Relaxed structures: Fm-3m Pd(100) on Cmcm InVO4(010)

10 cells of Pd(100) on 2 of InVO4(010), with [011] along [100]; the film is strained by +4.3% and −3.9% in the plane and −0.2% along its normal. The learned potential PET-MAD placed the film on the substrate, for up to three pairs of terminations. DFT then relaxed up to 6 Å on each side of the interface, with the rest of the substrate held and the rest of the film rigid, and the same atoms of each slab alone.

The interface (In20O80Pd60V20), relaxed in r2SCAN+rVV10:
180
Lattice="5.7511 0 0 0 13.2416 0 0 0 44.8" pbc="T T F"
O 2.884 6.29 6.631
O 2.884 12.911 6.631
O 2.882 3.614 6.657
O 2.882 10.235 6.657
V 2.873 4.961 7.539
V 2.873 11.582 7.539
O 1.307 4.968 8.557
O 4.421 4.967 8.581
O 1.307 11.589 8.557
O 4.421 11.588 8.581
O 1.34 1.654 8.921
O 4.396 1.655 8.919
In 5.743 3.351 8.871
In 5.741 6.582 8.869
O 1.34 8.275 8.921
O 4.396 8.276 8.919
In 5.743 9.972 8.871
In 5.741 13.203 8.869
V 2.869 1.656 9.877
V 2.869 8.277 9.877
O 2.873 0.321 10.859
O 2.871 2.993 10.858
O 2.873 6.942 10.859
O 2.871 9.613 10.858
O 0.002 3.579 10.975
O 0.001 6.355 10.974
O 0.002 10.2 10.975
O 0.001 12.976 10.974
V 0.001 4.967 11.88
V 0.001 11.588 11.88
O 1.476 4.966 12.832
O 4.275 4.966 12.832
O 1.476 11.586 12.832
O 4.275 11.586 12.832
In 2.876 0 13.015
In 2.876 3.31 13.015
In 2.876 6.621 13.015
In 2.876 9.931 13.015
O 1.476 1.655 13.198
O 4.275 1.655 13.198
O 1.476 8.276 13.198
O 4.275 8.276 13.198
V 0 1.655 14.178
V 0 8.276 14.178
O 0 0.284 15.125
O 0 3.027 15.125
O 2.876 3.594 15.129
O 2.876 6.337 15.129
O 0 6.905 15.125
O 0 9.647 15.125
O 2.876 10.215 15.129
O 2.876 12.958 15.129
V 2.876 4.966 16.076
V 2.876 11.586 16.076
O 1.4 4.966 17.055
O 4.351 4.966 17.055
O 1.4 11.586 17.055
O 4.351 11.586 17.055
In 0 0 17.238
In 0 3.31 17.238
In 0 6.621 17.238
In 0 9.931 17.238
O 1.4 1.655 17.422
O 4.351 1.655 17.422
O 1.4 8.276 17.422
O 4.351 8.276 17.422
V 2.876 1.655 18.401
V 2.876 8.276 18.401
O 2.876 0.284 19.348
O 2.876 3.027 19.348
O 2.876 6.905 19.348
O 2.876 9.647 19.348
O 0 3.594 19.352
O 0 6.337 19.352
O 0 10.215 19.352
O 0 12.958 19.352
V 0 4.966 20.299
V 0 11.586 20.299
O 1.476 4.966 21.278
O 4.275 4.966 21.278
O 1.476 11.586 21.278
O 4.275 11.586 21.278
In 2.876 0 21.462
In 2.876 3.31 21.462
In 2.876 6.621 21.462
In 2.876 9.931 21.462
O 1.476 1.655 21.645
O 4.275 1.655 21.645
O 1.476 8.276 21.645
O 4.275 8.276 21.645
V 0.001 1.685 22.618
V 0.002 8.276 22.638
O 0.007 3.135 23.45
O 0.015 9.691 23.498
O 0.01 0.366 23.607
O 2.855 3.666 23.606
O 2.866 6.363 23.602
O 0.015 6.925 23.609
O 2.854 10.286 23.564
O 2.844 13.025 23.569
V 2.857 11.654 24.5
V 2.857 5.02 24.557
O 4.316 8.356 25.395
O 4.392 11.668 25.369
O 4.383 1.752 25.51
In 5.747 3.401 25.545
O 4.347 5.011 25.546
O 1.357 11.646 25.453
O 1.36 1.75 25.591
O 1.38 5.031 25.579
O 1.339 8.361 25.567
In 5.717 10.029 25.641
In 0.001 0.037 25.802
In 5.712 6.691 25.813
V 2.898 1.629 26.411
V 2.885 8.453 26.359
O 2.943 0.034 27.049
O 2.966 10.029 27.057
O 2.956 6.967 27.254
O 2.958 3.063 27.383
Pd 4.628 10.182 28.323
Pd 4.671 7.474 28.389
Pd 4.562 12.877 28.364
Pd 1.518 10.23 28.512
Pd 1.484 12.88 28.485
Pd 4.551 2.297 28.613
Pd 1.509 4.922 28.584
Pd 4.551 4.893 28.555
Pd 1.465 2.308 28.682
Pd 1.526 7.541 28.652
Pd 3.105 8.895 30.411
Pd 0.141 11.537 30.388
Pd 3.07 11.53 30.388
Pd 0.125 0.94 30.503
Pd 3.03 0.92 30.472
Pd 3.025 3.605 30.549
Pd 3.064 6.244 30.504
Pd 0.15 8.887 30.462
Pd 0.131 3.613 30.612
Pd 0.137 6.238 30.559
Pd 1.589 2.249 32.439
Pd 4.453 2.247 32.445
Pd 1.609 7.591 32.406
Pd 4.472 7.589 32.431
Pd 1.604 10.223 32.375
Pd 4.486 10.221 32.391
Pd 1.587 12.842 32.39
Pd 4.468 12.839 32.4
Pd 1.6 4.93 32.459
Pd 4.449 4.928 32.467
Pd 0.155 0.945 34.352
Pd 3.03 0.945 34.352
Pd 0.155 3.594 34.352
Pd 3.03 3.594 34.352
Pd 0.155 6.242 34.352
Pd 3.03 6.242 34.352
Pd 0.155 8.89 34.352
Pd 3.03 8.89 34.352
Pd 0.155 11.539 34.352
Pd 3.03 11.539 34.352
Pd 1.593 2.268 36.277
Pd 4.468 2.268 36.277
Pd 1.593 4.916 36.277
Pd 4.468 4.916 36.277
Pd 1.593 7.564 36.277
Pd 4.468 7.564 36.277
Pd 1.593 10.213 36.277
Pd 4.468 10.213 36.277
Pd 1.593 12.861 36.277
Pd 4.468 12.861 36.277
Pd 0.156 0.944 38.19
Pd 3.031 0.944 38.19
Pd 0.156 3.592 38.19
Pd 3.031 3.592 38.19
Pd 0.156 6.241 38.19
Pd 3.031 6.241 38.19
Pd 0.156 8.889 38.19
Pd 3.031 8.889 38.19
Pd 0.156 11.537 38.19
Pd 3.031 11.537 38.19

The strained slab of Fm-3m Pd(100) alone (Pd60), relaxed in r2SCAN+rVV10:
60
Lattice="5.7511 0 0 0 13.2416 0 0 0 23.04" pbc="T T F"
Pd 1.585 2.263 6.721
Pd 4.467 2.264 6.721
Pd 1.584 4.911 6.721
Pd 4.46 4.911 6.721
Pd 1.582 7.56 6.721
Pd 4.459 7.56 6.721
Pd 1.588 10.209 6.72
Pd 4.466 10.207 6.721
Pd 1.587 12.856 6.721
Pd 4.465 12.856 6.72
Pd 0.148 0.938 8.636
Pd 3.024 0.938 8.632
Pd 0.147 3.586 8.635
Pd 3.022 3.586 8.634
Pd 0.143 6.235 8.634
Pd 3.019 6.234 8.634
Pd 0.146 8.883 8.635
Pd 3.021 8.882 8.634
Pd 0.149 11.531 8.635
Pd 3.025 11.531 8.633
Pd 1.585 2.262 10.56
Pd 4.459 2.262 10.559
Pd 1.582 4.91 10.559
Pd 4.458 4.911 10.56
Pd 1.582 7.558 10.559
Pd 4.458 7.559 10.56
Pd 1.584 10.207 10.56
Pd 4.459 10.207 10.559
Pd 1.585 12.855 10.559
Pd 4.459 12.855 10.56
Pd 0.146 0.937 12.482
Pd 3.022 0.937 12.482
Pd 0.146 3.586 12.482
Pd 3.022 3.586 12.482
Pd 0.146 6.234 12.482
Pd 3.022 6.234 12.482
Pd 0.146 8.882 12.482
Pd 3.022 8.882 12.482
Pd 0.146 11.531 12.482
Pd 3.022 11.531 12.482
Pd 1.584 2.26 14.407
Pd 4.46 2.26 14.407
Pd 1.584 4.908 14.407
Pd 4.46 4.908 14.407
Pd 1.584 7.556 14.407
Pd 4.46 7.556 14.407
Pd 1.584 10.205 14.407
Pd 4.46 10.205 14.407
Pd 1.584 12.853 14.407
Pd 4.46 12.853 14.407
Pd 0.147 0.936 16.32
Pd 3.023 0.936 16.32
Pd 0.147 3.584 16.32
Pd 3.023 3.584 16.32
Pd 0.147 6.233 16.32
Pd 3.023 6.233 16.32
Pd 0.147 8.881 16.32
Pd 3.023 8.881 16.32
Pd 0.147 11.529 16.32
Pd 3.023 11.529 16.32
